Relaxed structures from a DFT study of one Sc atom on free-standing monolayer 1H-TaS2 with one Ta vacancy

They can include metastable forms and reference structures, such as a clean host or a free molecule. Learned potentials proposed many of the starting structures, and made any amorphous part.

A slab (S32ScTa15), relaxed in rev-vdW-DF2:
48
Lattice="13.3021 0 0 -6.6511 11.52 0 0 0 17" pbc="T T F"
S 6.646 1.897 6.922
S -0.004 2.019 6.935
S -1.673 4.833 6.919
S 1.659 4.836 6.927
S 4.977 4.801 6.919
S 8.323 4.808 6.922
S -3.287 7.667 6.933
S -0.003 7.667 6.943
S 3.274 7.667 6.939
S -4.918 10.517 6.929
S 4.906 10.513 6.934
S -1.646 10.562 6.898
S 1.634 10.567 6.898
S 3.309 1.909 6.962
S 9.982 1.915 6.965
S 6.652 7.696 6.971
Sc -0.005 0.008 8.502
Ta -1.677 2.943 8.5
Ta 1.678 2.939 8.5
Ta 5.043 2.898 8.5
Ta 8.239 2.905 8.5
Ta 3.345 5.745 8.5
Ta 6.644 5.691 8.5
Ta -0.013 5.77 8.5
Ta 9.972 5.754 8.5
Ta -4.92 8.623 8.5
Ta 4.927 8.611 8.5
Ta -1.634 8.697 8.5
Ta 1.617 8.699 8.5
Ta -3.265 11.48 8.5
Ta -0.005 11.475 8.5
Ta 3.254 11.486 8.5
S 3.309 1.909 10.039
S 9.982 1.915 10.035
S 6.652 7.696 10.029
S 6.647 1.897 10.078
S -0.004 2.019 10.067
S -1.673 4.833 10.082
S 1.659 4.837 10.073
S 4.977 4.801 10.081
S 8.323 4.808 10.077
S -3.287 7.667 10.067
S -0.003 7.667 10.057
S 3.274 7.667 10.061
S -4.917 10.517 10.072
S 4.905 10.512 10.067
S -1.646 10.562 10.102
S 1.634 10.567 10.101

A slab (S32ScTa15), relaxed in rev-vdW-DF2:
48
Lattice="13.3021 0 0 -6.6511 11.52 0 0 0 17" pbc="T T F"
S 4.775 10.441 6.166
S 6.63 1.91 6.422
S 10.004 1.951 6.442
S 4.96 4.789 6.421
S 8.326 4.814 6.403
S 3.314 7.63 6.396
S 6.685 7.697 6.443
S 1.611 10.576 6.396
S 1.665 4.747 6.466
S -1.664 4.815 6.46
S -3.318 7.674 6.461
S -0.018 7.668 6.491
S -1.712 10.592 6.468
S 3.243 1.873 6.63
S -0.037 1.817 6.669
S -5.102 10.581 6.667
Ta 4.967 8.759 7.91
Ta 3.434 11.442 7.906
Ta -1.613 2.91 8.017
Ta 5.048 2.921 8.016
Ta 8.269 2.915 7.971
Ta 0.026 5.707 8.034
Ta 6.649 5.706 7.971
Ta 9.954 5.746 8.004
Ta 3.31 5.771 7.991
Ta -4.941 8.67 8.017
Ta -1.7 8.689 8.031
Ta 1.726 8.677 7.959
Ta 0.001 11.502 7.987
Ta 1.555 2.934 8.115
Ta -3.343 11.4 8.114
S 9.983 1.892 9.489
S 0.029 7.698 9.517
S 3.375 7.706 9.512
S 6.626 7.706 9.49
S 1.709 10.594 9.507
S 5.035 10.59 9.474
S 3.358 1.94 9.647
S 6.684 1.911 9.568
S 4.991 4.835 9.572
S 8.308 4.803 9.565
S -1.688 4.855 9.587
S 1.71 4.886 9.633
S -3.294 7.634 9.585
S -1.568 10.562 9.627
S -0.08 2.229 9.896
S -4.769 10.34 9.898
Sc 1.571 0.91 10.834

A slab (S32ScTa15), relaxed in rev-vdW-DF2:
48
Lattice="13.3021 0 0 -6.6511 11.52 0 0 0 17" pbc="T T F"
S 6.65 1.902 6.924
S 0.002 2.015 6.934
S -1.681 4.82 6.899
S 1.651 4.85 6.94
S 4.986 4.806 6.917
S 8.333 4.813 6.922
S -3.312 7.664 6.903
S 0.011 7.683 6.945
S 3.288 7.664 6.933
S -4.917 10.519 6.927
S -1.633 10.538 6.926
S 4.904 10.512 6.934
S 1.634 10.557 6.911
S 3.315 1.907 6.971
S 9.985 1.916 6.966
S 6.655 7.697 6.963
Sc 13.294 0.001 8.502
Ta 1.665 2.942 8.5
Ta 5.047 2.917 8.5
Ta 8.253 2.928 8.5
Ta -1.669 2.956 8.5
Ta 3.357 5.743 8.5
Ta 6.662 5.7 8.5
Ta -3.291 5.78 8.5
Ta -0.069 5.769 8.5
Ta -4.917 8.612 8.5
Ta -1.691 8.607 8.5
Ta 4.947 8.6 8.5
Ta 1.642 8.663 8.5
Ta -3.275 11.462 8.5
Ta 0.005 11.512 8.5
Ta 3.263 11.496 8.5
S 3.315 1.907 10.029
S 9.985 1.916 10.035
S 6.655 7.697 10.037
S 6.65 1.902 10.076
S 0.002 2.016 10.067
S -1.681 4.82 10.101
S 1.651 4.85 10.06
S 4.986 4.806 10.084
S 8.333 4.813 10.078
S -3.312 7.664 10.097
S 0.011 7.683 10.055
S 3.288 7.663 10.067
S -4.917 10.519 10.074
S -1.633 10.538 10.074
S 4.903 10.512 10.067
S 1.634 10.557 10.089
